Relaxed structures from a DFT study of one Ar atom in amorphous HfSiO4

They can include metastable forms, forms that only their symmetry keeps from distorting, and reference structures, such as a clean host or a free molecule. Many lattices were held, and may come from another functional. Learned potentials proposed many of the starting structures, and made any amorphous part.

A cell of the film with one added Ar (1 Ar, 18 Hf, 72 O and 18 Si atoms), relaxed in r2SCAN+rVV10:
109
Lattice="11.6699 0.1349 -0.0654 0.1347 11.7919 0.1123 -0.0658 0.1134 11.0228" pbc="T T T"
Si 9.66 0.114 0.233
O 7.538 3.023 0.287
O 2.839 3.02 0.353
O 3.197 7.35 0.367
Hf 6.372 10.998 0.477
Hf 5.701 2.342 0.678
O 1.638 5.252 0.71
O 10.311 10.44 0.767
Hf 9.276 8.782 1.037
Hf 10.199 3.19 1.173
O 9.787 1.249 1.347
O 9.975 5.194 1.299
Si 1.854 3.806 1.439
O 0.452 3.025 1.492
Si 6.744 6.158 1.485
O 5.167 9.604 1.489
O 7.794 7.405 1.732
O 7.743 9.969 1.778
O 4.98 3.749 1.856
O 6.15 0.827 2.023
Hf 3.837 8.23 1.995
O 5.476 6.937 2.147
O 10.51 7.727 2.124
O 7.223 4.942 2.436
Si 10.452 6.167 2.479
O 2.222 9.055 2.739
O 2.615 3.926 2.858
Hf 6.64 8.715 2.946
O 9.256 3.255 3.06
O 0.203 5.546 3.16
Si 4.21 3.851 3.288
Si 8.337 4.567 3.502
O 9.327 5.872 3.713
Hf 5.602 0.784 3.96
O 4.557 2.426 3.984
O 4.768 8.294 3.978
Si 2.142 10.05 4
O 3.457 11 4
O 0.591 10.476 4.209
O 6.26 10.494 4.178
O 4.626 5.087 4.252
O 8.082 8.73 4.338
O 7.454 0.925 4.708
Si 0.562 5.99 4.681
O 1.903 6.899 4.692
O 7.768 3.827 4.833
O 9.982 11.874 4.831
Hf 9.199 2.139 4.974
O 11.103 2.624 5.077
O 11.064 7.078 5.16
Hf 8.224 10.666 5.161
O 7.348 6.338 5.277
Si 11.127 10.758 5.311
O 2.613 9.243 5.45
Hf 4.662 9.888 5.444
O 0.916 4.685 5.544
Hf 5.335 6.526 5.471
Hf 9.19 7.417 5.647
O 10.012 9.565 5.598
O 4.806 0.159 5.797
Si 2.365 7.693 6.02
Si 0.459 3.26 6.125
O 5.921 8.466 6.184
O 1.776 2.307 6.369
O 3.73 7.098 6.546
Ar 4.829 3.03 6.737
Hf 7.8 4.746 6.724
O 0.271 10.878 6.723
O 8.964 2.991 6.786
O 9.323 5.839 6.85
O 7.537 10.63 6.962
O 5.879 5.512 7.2
O 1.301 7.8 7.187
O 9.637 0.58 7.479
O 11.47 3.603 7.525
O 4.691 10.219 7.594
Si 4.801 11.879 7.551
O 8.235 8.163 7.685
O 3.223 0.652 7.899
Si 2.019 1.728 7.861
O 5.975 0.685 8.117
Hf 6.311 8.952 8.11
O 10.717 7.837 8.275
Hf 10.253 2.306 8.364
O 0.629 1.095 8.454
Hf 11.379 11.206 8.533
Si 0.617 7.995 8.62
Hf 7.964 11.809 8.66
O 2.498 2.99 8.78
Si 9.368 8.549 8.797
O 9.561 10.179 8.829
O 7.467 4.534 8.899
O 8.129 2.029 8.96
O 5.49 7.499 9.09
O 0.746 9.489 9.205
Hf 5.607 5.567 9.25
O 1.2 6.891 9.64
O 6.72 10.24 9.655
O 3.353 5.329 9.806
O 10.439 0.708 9.93
Si 8.093 3.368 9.85
O 4.958 3.503 9.908
Si 3.341 3.641 9.95
O 9.736 3.51 10.107
O 8.987 8.096 10.29
Si 2.285 6.331 10.658
O 5.059 0.794 10.762
O 8.158 11.9 10.841
O 6.435 5.795 11.024

A cell of the film with one added Ar (1 Ar, 18 Hf, 72 O and 18 Si atoms), relaxed in r2SCAN+rVV10:
109
Lattice="11.6699 0.1349 -0.0654 0.1347 11.7919 0.1123 -0.0658 0.1134 11.0228" pbc="T T T"
O 3.215 7.381 0.299
Si 9.805 11.804 0.349
O 7.404 2.989 0.381
O 3.111 3.05 0.514
Hf 6.375 11.069 0.475
O 1.685 5.225 0.642
O 10.245 10.307 0.747
Hf 5.575 2.411 0.919
Hf 9.171 8.644 1.017
Hf 10.316 3.088 1.298
O 9.851 1.149 1.355
O 9.992 5.069 1.386
O 5.149 9.663 1.421
O 0.597 3.013 1.487
Si 1.965 3.852 1.457
O 5.082 4.537 1.611
Si 6.537 5.938 1.567
O 7.703 9.899 1.714
O 7.696 7.271 1.819
Hf 3.827 8.285 1.936
O 6.356 0.743 1.979
O 10.477 7.638 2.075
O 5.391 6.963 2.165
O 7.273 4.836 2.547
Si 10.455 6.106 2.515
O 2.134 8.86 2.745
O 2.759 4.112 2.844
Hf 6.615 8.662 2.901
O 4.932 2.588 3.12
Si 4.388 4.173 3.055
O 9.359 3.161 3.177
O 0.223 5.515 3.196
Si 8.423 4.479 3.574
Ar 1.609 1.386 3.684
O 9.358 5.822 3.781
Hf 5.803 0.881 3.895
O 4.757 8.419 3.899
O 3.331 10.857 3.949
Si 2.074 9.838 4.014
O 6.283 10.608 4.13
O 0.528 10.255 4.226
O 4.772 5.075 4.316
O 8.029 8.734 4.351
Si 0.537 6.05 4.701
O 1.943 6.844 4.728
O 7.541 0.967 4.753
O 10.025 11.845 4.84
O 7.877 3.796 4.949
O 11.061 7.216 5.063
Hf 8.242 10.655 5.136
Hf 9.291 2.103 5.184
O 11.146 2.669 5.312
Hf 4.643 9.984 5.304
Si 11.12 10.689 5.334
O 7.361 6.339 5.429
O 2.649 9.142 5.485
O 4.737 0.402 5.608
O 0.758 4.826 5.708
Hf 5.357 6.443 5.669
Hf 9.186 7.424 5.651
O 9.965 9.553 5.668
Si 2.387 7.61 6.082
O 5.768 8.456 6.16
Si 0.442 3.402 6.343
O 1.832 2.553 6.527
O 3.681 6.921 6.668
O 0.288 10.87 6.712
Hf 7.893 4.748 6.831
O 9.416 5.872 6.87
O 7.517 10.663 6.918
O 9.018 3.031 6.951
O 5.855 5.235 7.232
O 1.254 7.786 7.178
Si 4.701 0.259 7.266
O 4.744 10.395 7.416
O 9.638 0.646 7.461
O 8.209 8.208 7.619
O 3.283 0.779 7.832
O 11.48 3.677 7.761
O 6.017 0.867 7.928
Si 2.043 1.798 7.94
Hf 6.286 9.034 8.03
O 10.688 7.847 8.316
O 0.655 1.085 8.445
Hf 10.27 2.309 8.506
Hf 11.381 11.195 8.516
Si 0.597 7.985 8.622
Hf 7.927 11.86 8.633
Si 9.323 8.576 8.761
O 9.541 10.204 8.779
O 5.562 7.483 8.941
O 2.482 2.946 9.008
O 7.557 4.537 8.994
O 8.144 2.021 9.063
O 0.743 9.484 9.197
Hf 5.683 5.557 9.3
O 1.212 6.872 9.611
O 6.622 10.374 9.562
O 3.418 5.33 9.805
O 10.479 0.643 9.953
Si 8.061 3.338 9.992
O 5.056 3.522 9.952
Si 3.455 3.655 10.022
O 8.848 8.108 10.22
O 9.711 3.426 10.29
Si 2.326 6.337 10.611
O 8.181 11.854 10.81
O 5.045 0.937 10.866
O 6.553 5.879 11.007

A cell of the film with one added Ar (1 Ar, 18 Hf, 72 O and 18 Si atoms), relaxed in r2SCAN+rVV10:
109
Lattice="11.6699 0.1349 -0.0654 0.1347 11.7919 0.1123 -0.0658 0.1134 11.0228" pbc="T T T"
O 7.394 2.969 0.335
Si 9.781 11.864 0.348
O 2.878 2.945 0.367
O 3.154 7.317 0.362
Hf 6.358 11.056 0.474
O 1.607 5.178 0.663
O 10.303 10.399 0.77
Hf 5.57 2.397 0.908
Hf 9.272 8.733 1.029
Hf 10.212 3.136 1.222
O 9.967 5.135 1.328
O 9.75 1.203 1.361
Si 1.863 3.756 1.418
O 0.474 2.955 1.509
O 4.863 4.305 1.499
Si 6.736 6.12 1.47
O 5.146 9.64 1.452
O 7.728 9.922 1.717
O 7.817 7.348 1.786
Hf 3.832 8.246 1.947
O 6.317 0.709 1.986
O 5.481 6.974 2.075
O 10.518 7.678 2.113
O 7.19 4.895 2.451
Si 10.436 6.126 2.495
O 2.188 8.985 2.725
O 2.65 3.92 2.827
Hf 6.635 8.698 2.899
Si 4.284 4.086 2.997
O 9.237 3.216 3.087
O 4.909 2.541 3.201
O 0.177 5.489 3.195
Si 8.319 4.535 3.516
O 9.3 5.843 3.725
Hf 5.714 0.81 3.888
O 4.766 8.314 3.926
Si 2.1 9.969 3.991
O 3.379 10.962 3.974
O 6.265 10.531 4.123
O 4.669 5.126 4.163
O 0.553 10.389 4.218
O 8.041 8.719 4.342
O 7.483 0.933 4.709
Si 0.53 5.983 4.702
O 1.869 6.889 4.69
O 7.763 3.81 4.864
O 9.989 11.862 4.853
Hf 9.216 2.135 5.023
O 11.095 2.67 5.099
Hf 8.229 10.645 5.141
O 11.027 7.079 5.153
O 7.334 6.324 5.325
Si 11.114 10.724 5.33
O 2.627 9.192 5.443
Hf 4.648 9.926 5.356
Hf 5.326 6.506 5.509
O 0.885 4.719 5.624
O 9.984 9.546 5.613
O 4.779 0.245 5.677
Hf 9.159 7.4 5.664
Si 2.353 7.653 6.029
Si 0.427 3.288 6.184
O 5.834 8.448 6.163
Ar 4.63 3.063 6.323
O 1.735 2.323 6.394
O 3.682 6.983 6.555
O 0.262 10.857 6.735
O 8.951 2.977 6.829
Hf 7.798 4.724 6.767
O 9.314 5.833 6.88
O 7.51 10.629 6.922
O 5.849 5.43 7.214
O 1.282 7.805 7.187
Si 4.665 0.145 7.334
O 9.63 0.587 7.498
O 4.697 10.28 7.483
O 11.436 3.593 7.587
O 8.192 8.17 7.673
O 3.223 0.669 7.834
Si 2.006 1.726 7.874
O 5.963 0.757 8.018
Hf 6.26 8.962 8.083
O 10.686 7.832 8.264
Hf 10.22 2.293 8.43
O 0.631 1.075 8.475
Hf 11.367 11.193 8.546
Si 0.59 7.975 8.62
Hf 7.921 11.806 8.634
O 2.514 2.97 8.797
Si 9.336 8.548 8.781
O 9.535 10.177 8.806
O 7.448 4.478 8.92
O 8.105 1.994 9
O 5.456 7.488 9.041
O 0.715 9.465 9.22
Hf 5.611 5.544 9.281
O 1.175 6.858 9.625
O 6.639 10.297 9.593
O 3.347 5.3 9.803
Si 8.004 3.312 9.921
O 4.987 3.498 9.928
O 10.453 0.69 9.958
Si 3.377 3.611 9.963
O 9.654 3.455 10.198
O 8.951 8.092 10.272
Si 2.265 6.288 10.64
O 8.164 11.846 10.803
O 5.02 0.904 10.862
O 6.587 5.864 10.961

A cell of the film (18 Hf, 72 O and 18 Si atoms), relaxed in r2SCAN+rVV10:
108
Lattice="11.6699 0.1349 -0.0654 0.1347 11.7919 0.1123 -0.0658 0.1134 11.0228" pbc="T T T"
O 3.127 7.334 0.332
O 7.392 2.983 0.361
Hf 6.356 11.062 0.446
Si 9.788 11.789 0.356
O 3.107 3.01 0.502
O 1.635 5.137 0.617
O 10.209 10.289 0.755
Hf 5.562 2.403 0.9
Hf 9.129 8.623 1.008
Hf 10.324 3.058 1.295
O 9.81 1.133 1.37
O 9.999 5.04 1.369
O 5.113 9.664 1.357
Si 1.953 3.785 1.461
O 0.608 2.914 1.556
O 5.047 4.561 1.604
Si 6.472 5.941 1.568
O 7.667 9.899 1.7
O 7.647 7.274 1.812
Hf 3.781 8.316 1.911
O 6.33 0.737 1.959
O 10.446 7.62 2.055
O 5.345 6.979 2.187
O 7.235 4.838 2.53
Si 10.437 6.089 2.497
O 2.134 9.022 2.708
O 2.744 4.06 2.847
Hf 6.573 8.677 2.893
O 4.942 2.6 3.104
O 9.325 3.162 3.148
Si 4.371 4.173 3.052
O 0.205 5.507 3.183
Si 8.387 4.481 3.55
O 9.331 5.814 3.756
O 4.688 8.526 3.838
Hf 5.794 0.891 3.881
Si 2.049 9.949 4.013
O 3.259 11.02 4.032
O 6.263 10.62 4.118
O 0.495 10.323 4.229
O 4.743 5.078 4.314
O 7.992 8.722 4.343
O 7.543 0.967 4.715
Si 0.527 6.026 4.691
O 1.902 6.877 4.689
O 7.852 3.791 4.925
O 10.001 11.845 4.875
Hf 9.296 2.11 5.111
O 11.035 7.16 5.085
Hf 8.223 10.648 5.117
O 11.177 2.631 5.199
Hf 4.611 10.024 5.291
O 7.34 6.322 5.443
Si 11.095 10.685 5.355
O 2.623 9.175 5.453
O 4.77 0.428 5.622
Hf 9.159 7.407 5.649
O 9.945 9.534 5.636
O 0.807 4.781 5.66
Hf 5.337 6.408 5.7
Si 2.357 7.64 6.043
O 5.728 8.452 6.12
Si 0.463 3.342 6.262
O 1.839 2.476 6.479
O 3.641 6.929 6.626
O 0.262 10.813 6.745
Hf 7.885 4.71 6.82
O 9.034 2.993 6.898
O 9.392 5.848 6.869
O 7.513 10.655 6.904
O 5.831 5.174 7.224
O 1.241 7.801 7.162
Si 4.715 0.266 7.274
O 4.743 10.4 7.403
O 9.656 0.606 7.505
O 8.199 8.199 7.603
O 11.483 3.615 7.675
O 3.3 0.776 7.852
O 6.031 0.862 7.944
Si 2.041 1.775 7.923
Hf 6.273 9.025 7.994
O 10.672 7.823 8.299
O 0.664 1.057 8.449
Hf 10.279 2.283 8.489
Si 0.582 7.953 8.613
Hf 11.385 11.165 8.555
Hf 7.939 11.843 8.628
Si 9.31 8.552 8.755
O 9.537 10.177 8.79
O 5.552 7.453 8.876
O 8.158 2.019 9.042
O 2.463 2.95 8.976
O 7.556 4.529 8.992
O 0.732 9.438 9.226
Hf 5.671 5.536 9.293
O 6.618 10.348 9.543
O 1.184 6.813 9.583
O 3.4 5.31 9.812
O 5.04 3.509 9.936
O 10.493 0.63 9.983
Si 8.071 3.326 9.983
Si 3.437 3.635 10.008
O 8.831 8.076 10.21
O 9.723 3.407 10.285
Si 2.276 6.285 10.614
O 5.034 0.937 10.841
O 8.171 11.848 10.793
O 6.502 5.896 11.004

A cell of the film with one added Ar (1 Ar, 18 Hf, 72 O and 18 Si atoms), relaxed in r2SCAN+rVV10:
109
Lattice="11.9162 0.0882 -0.0475 0.099 10.9566 -0.0227 -0.0435 -0.0213 11.7069" pbc="T T T"
Hf 5.63 10.261 0.227
O 1.727 7.5 0.341
Hf 0.031 0.46 0.422
O 11.121 2.456 0.444
O 3.618 10.575 0.534
O 5.979 4.717 0.992
O 9.906 4.903 1.001
O 10.182 10.801 0.992
Hf 3.53 7.944 1.066
O 6.085 0.832 1.369
O 8.374 8.436 1.393
O 8.43 2.054 1.49
Ar 2.437 3.494 1.665
O 5.5 9.012 1.82
O 1.296 0.434 1.901
O 4.153 6.364 1.949
Si 2.889 10.774 1.991
Hf 10.133 3.334 2.199
Si 7.265 1.234 2.341
Si 5.528 5.574 2.291
O 2.767 9.173 2.521
Si 9.884 10.85 2.618
O 6.7 6.613 2.675
O 8.232 10.831 2.825
Hf 7.115 8.467 2.914
O 10.501 1.314 3.079
O 3.664 0.375 3.223
O 10.52 9.615 3.434
O 6.819 2.043 3.637
O 11.574 3.713 3.561
O 5.284 4.6 3.555
O 8.863 3.711 3.665
Hf 3.834 9.628 4.353
Si 7.838 2.889 4.587
O 5.733 9.139 4.583
Hf 11.655 1.976 4.814
O 8.049 8.337 4.805
O 0.757 8.617 4.769
O 9.811 6.391 4.908
Si 11.315 9.544 4.889
O 1.115 6.029 4.981
O 3.203 7.83 5.027
Si 5.67 4.854 5.109
Hf 11.333 5.178 5.195
O 11.5 0.091 5.335
O 8.707 1.747 5.403
O 1.598 1.901 5.427
O 6.06 6.378 5.379
Si 1.698 7.46 5.445
O 6.95 3.891 5.474
Si 9.232 7.654 5.714
O 3.154 10.621 5.868
O 4.409 4.516 6.05
O 10.369 8.774 5.972
O 10.891 3.298 6.072
Hf 6.429 8.077 6.206
Si 2.647 1.138 6.405
O 3.963 2.04 6.603
Si 8.701 1.267 6.964
O 11.176 5.582 7.12
O 8.297 7.438 7.08
O 1.547 7.555 7.076
O 7.501 0.254 7.245
Si 4.386 3.442 7.254
O 10.045 0.537 7.502
O 5.886 9.383 7.691
O 8.734 2.662 7.788
O 2.091 0.942 7.922
O 5.843 3.27 7.877
Hf 10.36 4.046 7.987
O 5.759 6.946 8.057
O 3.371 3.984 8.406
O 8.53 4.908 8.469
Si 1.932 7.639 8.605
O 11.729 2.799 8.705
O 0.101 10.127 8.661
Si 10.504 10.706 8.837
Hf 7.53 6.529 8.937
O 2.841 9.024 8.909
Hf 7.25 10.361 9.008
O 3.084 6.552 9.056
Hf 7.251 3.293 9.189
Hf 4.868 8.405 9.199
O 9.32 9.639 9.226
Hf 1.76 10.798 9.385
Si 3.044 4.982 9.623
O 0.692 7.584 9.615
O 7.652 1.302 9.676
O 7.198 8.328 9.886
O 5.374 10.354 9.914
O 10.736 4.71 10.141
O 6.509 5.187 10.075
O 10.431 0.684 10.256
O 1.631 4.588 10.25
Hf 0.296 3.203 10.508
O 1.223 1.334 10.743
O 5.858 2.89 10.718
O 8.788 6.404 10.75
O 8.662 3.465 10.852
O 4.072 4.963 10.864
Si 9.458 4.924 11.145
Si 0.515 8.14 11.147
Si 5.555 4.387 11.165
O 4.662 8.211 11.179
O 0.897 9.762 11.157
Hf 8.787 1.298 11.298
Hf 8.916 8.503 11.274
O 7.783 10.417 11.304
O 10.875 8.168 11.484

A cell of the film with one added Ar (1 Ar, 18 Hf, 72 O and 18 Si atoms), relaxed in r2SCAN+rVV10:
109
Lattice="11.9162 0.0882 -0.0475 0.099 10.9566 -0.0227 -0.0435 -0.0213 11.7069" pbc="T T T"
Hf 5.645 10.248 0.214
O 1.756 7.533 0.298
Hf 0.037 0.486 0.434
O 11.15 2.481 0.458
O 3.625 10.552 0.514
O 5.976 4.706 0.992
O 9.846 4.874 0.995
O 10.194 10.798 0.989
Hf 3.548 7.954 1.059
O 6.097 0.824 1.351
O 8.384 8.422 1.383
O 8.433 2.041 1.485
O 5.506 9.012 1.823
O 1.329 0.468 1.89
O 4.148 6.36 1.938
Si 2.908 10.777 1.974
Hf 10.124 3.328 2.206
Si 7.269 1.217 2.335
Si 5.521 5.568 2.287
Ar 11.661 6.813 2.409
O 2.769 9.181 2.516
Si 9.89 10.839 2.614
O 6.693 6.609 2.666
O 8.237 10.813 2.815
Hf 7.127 8.458 2.91
O 10.501 1.306 3.076
O 3.705 0.374 3.192
O 10.529 9.609 3.436
O 6.816 2.009 3.639
O 11.564 3.706 3.573
O 5.283 4.598 3.554
O 8.839 3.7 3.654
Hf 3.857 9.642 4.338
Si 7.828 2.871 4.583
O 5.752 9.141 4.578
Hf 11.629 1.972 4.825
O 8.06 8.315 4.801
O 0.758 8.589 4.778
Si 11.323 9.531 4.893
O 9.815 6.363 4.962
O 3.225 7.848 5.026
Si 5.669 4.846 5.109
O 1.181 6.001 5.063
Hf 11.37 5.182 5.214
O 11.511 0.077 5.335
O 8.724 1.738 5.391
O 1.571 1.909 5.436
O 6.087 6.363 5.376
O 6.93 3.857 5.476
Si 1.729 7.461 5.464
Si 9.234 7.645 5.73
O 3.156 10.641 5.84
O 10.368 8.771 5.975
O 10.877 3.311 6.074
O 4.403 4.541 6.054
Hf 6.43 8.069 6.199
Si 2.637 1.148 6.395
O 3.944 2.065 6.582
Si 8.704 1.26 6.954
O 11.205 5.577 7.144
O 8.292 7.45 7.093
O 1.581 7.599 7.088
O 7.515 0.232 7.222
Si 4.36 3.46 7.251
O 10.056 0.549 7.502
O 5.881 9.378 7.681
O 8.714 2.656 7.774
O 2.106 0.937 7.919
O 5.81 3.275 7.886
Hf 10.35 4.047 7.981
O 5.749 6.941 8.053
O 3.338 3.995 8.401
O 8.518 4.901 8.457
Si 1.94 7.653 8.62
O 11.724 2.801 8.693
O 0.11 10.153 8.669
Si 10.512 10.727 8.843
Hf 7.518 6.518 8.933
O 2.849 9.034 8.94
Hf 7.256 10.348 8.988
O 3.079 6.556 9.078
Hf 7.237 3.281 9.175
Hf 4.87 8.406 9.197
O 9.333 9.654 9.229
Hf 1.772 10.815 9.396
Si 3.032 4.982 9.635
O 0.68 7.604 9.601
O 7.638 1.287 9.659
O 7.209 8.326 9.867
O 5.383 10.351 9.905
O 10.719 4.706 10.141
O 6.502 5.175 10.074
O 10.428 0.714 10.258
O 1.622 4.593 10.279
Hf 0.282 3.206 10.497
O 1.231 1.353 10.746
O 5.861 2.875 10.72
O 8.778 6.395 10.742
O 8.651 3.443 10.83
O 4.067 4.94 10.867
Si 9.432 4.907 11.135
Si 0.518 8.164 11.13
Si 5.553 4.371 11.166
O 4.699 8.203 11.18
O 0.884 9.786 11.159
Hf 8.765 1.285 11.288
Hf 8.919 8.494 11.261
O 7.785 10.402 11.299
O 10.878 8.171 11.465

A cell of the film with one added Ar (1 Ar, 18 Hf, 72 O and 18 Si atoms), relaxed in r2SCAN+rVV10:
109
Lattice="11.9162 0.0882 -0.0475 0.099 10.9566 -0.0227 -0.0435 -0.0213 11.7069" pbc="T T T"
Hf 5.694 10.159 0.223
O 1.739 7.499 0.329
Hf 0.025 0.45 0.39
O 11.117 2.455 0.41
O 3.666 10.476 0.507
O 6.053 4.802 0.977
O 9.917 4.908 0.955
O 10.193 10.772 0.97
Hf 3.537 7.945 1.065
O 6.108 0.762 1.345
O 8.315 8.452 1.332
O 8.427 2.039 1.452
O 1.359 0.482 1.815
O 5.476 8.979 1.867
Si 2.922 10.763 1.943
O 4.168 6.364 1.954
Hf 10.125 3.336 2.153
Si 7.28 1.203 2.31
Si 5.557 5.599 2.294
O 2.742 9.179 2.51
Si 9.911 10.836 2.594
O 6.722 6.63 2.715
O 8.261 10.814 2.81
Hf 7.132 8.482 2.921
O 10.525 1.311 3.029
O 3.722 0.363 3.156
O 10.56 9.612 3.422
O 11.563 3.734 3.507
O 5.339 4.584 3.528
O 6.826 2.002 3.611
O 8.85 3.692 3.623
Hf 3.873 9.629 4.299
Si 7.85 2.851 4.553
O 5.764 9.134 4.58
Hf 11.653 1.987 4.756
O 8.07 8.343 4.798
O 0.792 8.638 4.81
O 1.146 6.048 4.949
O 9.839 6.41 4.871
Si 11.341 9.556 4.889
O 3.243 7.838 5.011
Si 5.706 4.817 5.089
Hf 11.364 5.196 5.146
O 11.507 0.112 5.316
O 1.621 1.913 5.28
O 8.748 1.717 5.354
O 6.108 6.332 5.388
Si 1.742 7.463 5.443
O 6.961 3.826 5.472
Si 9.257 7.66 5.696
O 3.191 10.644 5.791
O 10.916 3.316 6.022
O 4.423 4.472 5.994
O 10.385 8.786 5.963
Hf 6.44 8.056 6.189
Si 2.593 1.134 6.322
O 3.877 2.039 6.677
Si 8.714 1.248 6.921
O 11.195 5.598 7.072
O 8.321 7.438 7.06
O 1.626 7.503 7.081
O 7.509 0.236 7.19
Si 4.344 3.46 7.243
O 10.05 0.524 7.486
O 8.739 2.663 7.717
O 5.893 9.358 7.674
O 1.877 0.866 7.752
O 5.772 3.268 7.937
Hf 10.374 4.058 7.925
O 5.777 6.927 8.037
O 3.309 4.089 8.329
O 8.547 4.908 8.413
Si 1.965 7.634 8.618
O 11.729 2.821 8.665
O 0.065 10.044 8.651
Si 10.489 10.671 8.811
Hf 7.563 6.537 8.899
O 2.858 9.034 8.902
Hf 7.264 10.342 8.964
Hf 7.289 3.303 9.133
O 3.122 6.577 9.143
Hf 4.887 8.369 9.202
O 9.306 9.599 9.178
Hf 1.721 10.797 9.308
O 7.664 1.296 9.599
Si 3.066 4.981 9.643
O 0.71 7.563 9.605
O 7.213 8.31 9.872
O 5.426 10.275 9.918
Ar 3.808 1.624 9.964
O 6.546 5.197 10.033
O 10.773 4.762 10.088
O 10.402 0.646 10.229
O 1.676 4.549 10.306
Hf 0.273 3.213 10.477
O 1.125 1.317 10.665
O 8.814 6.411 10.706
O 6.073 2.907 10.807
O 8.735 3.466 10.773
O 4.135 4.846 10.836
Si 9.493 4.938 11.093
Si 0.53 8.138 11.131
O 0.911 9.759 11.127
Hf 8.768 1.307 11.246
Si 5.657 4.4 11.168
O 4.713 8.146 11.19
Hf 8.934 8.506 11.237
O 7.81 10.42 11.253
O 10.889 8.164 11.468

A cell of the film with one added Ar (1 Ar, 18 Hf, 72 O and 18 Si atoms), relaxed in r2SCAN+rVV10:
109
Lattice="11.9162 0.0882 -0.0475 0.099 10.9566 -0.0227 -0.0435 -0.0213 11.7069" pbc="T T T"
Hf 5.626 10.297 0.247
O 11.181 2.492 0.443
O 1.728 7.487 0.395
Hf 0.054 0.487 0.451
O 3.63 10.624 0.565
O 6.025 4.703 1.023
O 9.922 4.916 0.981
O 10.196 10.808 0.985
Hf 3.542 7.919 1.097
O 6.118 0.881 1.366
O 8.498 2.1 1.447
O 8.368 8.439 1.422
O 5.513 9.011 1.8
O 1.315 0.47 1.931
O 4.18 6.342 1.976
Si 2.896 10.778 2.02
Hf 10.194 3.354 2.17
Si 7.32 1.307 2.3
Si 5.548 5.544 2.327
O 2.756 9.167 2.528
Si 9.892 10.872 2.612
O 6.721 6.582 2.718
O 8.245 10.901 2.822
Hf 7.086 8.443 2.933
O 10.53 1.334 3.047
O 3.654 0.34 3.277
O 10.505 9.636 3.444
O 6.955 2.244 3.521
O 11.649 3.724 3.509
O 5.302 4.571 3.587
O 9.044 3.786 3.766
Hf 3.742 9.581 4.405
O 5.603 8.936 4.548
Si 7.949 2.946 4.596
Hf 11.68 2.01 4.777
O 9.747 6.503 4.838
O 7.982 8.419 4.85
O 0.709 8.626 4.83
Si 11.281 9.58 4.91
O 0.992 6.025 4.986
Si 5.688 4.794 5.145
Hf 11.193 5.19 5.119
O 3.113 7.778 5.063
O 11.491 0.13 5.319
Ar 5.741 0.682 5.386
O 8.722 1.728 5.407
O 1.611 1.908 5.396
O 7.013 3.886 5.498
O 6.056 6.311 5.455
Si 1.608 7.425 5.488
Si 9.187 7.718 5.724
O 3.056 10.589 5.921
O 10.88 3.307 6.038
O 10.312 8.847 6
O 4.419 4.394 6.052
Hf 6.378 8.043 6.225
Si 2.534 1.105 6.455
O 3.812 2.001 6.82
Si 8.778 1.248 6.974
O 11.023 5.624 7.042
O 8.27 7.448 7.091
O 1.494 7.483 7.127
O 7.649 0.17 7.292
Si 4.365 3.404 7.324
O 10.142 0.563 7.529
O 5.876 9.389 7.698
O 8.749 2.646 7.795
O 1.866 0.895 7.915
O 5.843 3.182 7.878
Hf 10.344 4.06 7.961
O 5.738 6.948 8.091
O 3.422 4.035 8.484
O 8.502 4.898 8.463
O 11.778 2.868 8.646
Si 1.916 7.622 8.643
O 0.086 10.026 8.735
Hf 7.526 6.53 8.944
O 2.83 9.016 8.9
Si 10.521 10.696 8.861
Hf 7.264 10.339 9.031
O 3.087 6.568 9.119
Hf 7.248 3.285 9.193
Hf 4.856 8.416 9.221
O 9.328 9.65 9.268
Hf 1.738 10.757 9.416
O 7.639 1.296 9.681
Si 3.066 5.009 9.706
O 0.699 7.563 9.678
O 7.198 8.326 9.906
O 5.374 10.357 9.934
O 10.739 4.715 10.113
O 6.508 5.182 10.083
O 10.459 0.717 10.254
O 1.658 4.586 10.329
Hf 0.305 3.204 10.472
O 1.227 1.331 10.741
O 5.857 2.895 10.73
O 8.791 6.404 10.743
O 8.678 3.463 10.834
O 4.092 4.994 10.947
Si 9.467 4.924 11.126
Si 5.576 4.39 11.197
Si 0.516 8.132 11.205
O 4.628 8.223 11.192
O 0.903 9.757 11.219
Hf 8.798 1.286 11.279
Hf 8.918 8.498 11.305
O 7.79 10.418 11.321
O 10.873 8.158 11.531
